Relaxed crystal structures

Bi2CdS4 (Pnma), relaxed in r2SCAN+rVV10:
{"group": "Pnma", "cell": {"a": 12.798, "b": 3.967, "c": 13.278}, "sites": [["Cd", "4c", 0.3427, 0.25, 0.2954], ["Bi", "4c", 0.1243, 0.25, 0.0716], ["Bi", "4c", 0.1025, 0.75, 0.4034], ["S", "4c", 0.2151, 0.75, 0.2383], ["S", "4c", 0.467, 0.25, 0.1389], ["S", "4c", 0.2551, 0.25, 0.4766], ["S", "4c", 0.4697, 0.75, 0.3911]]}
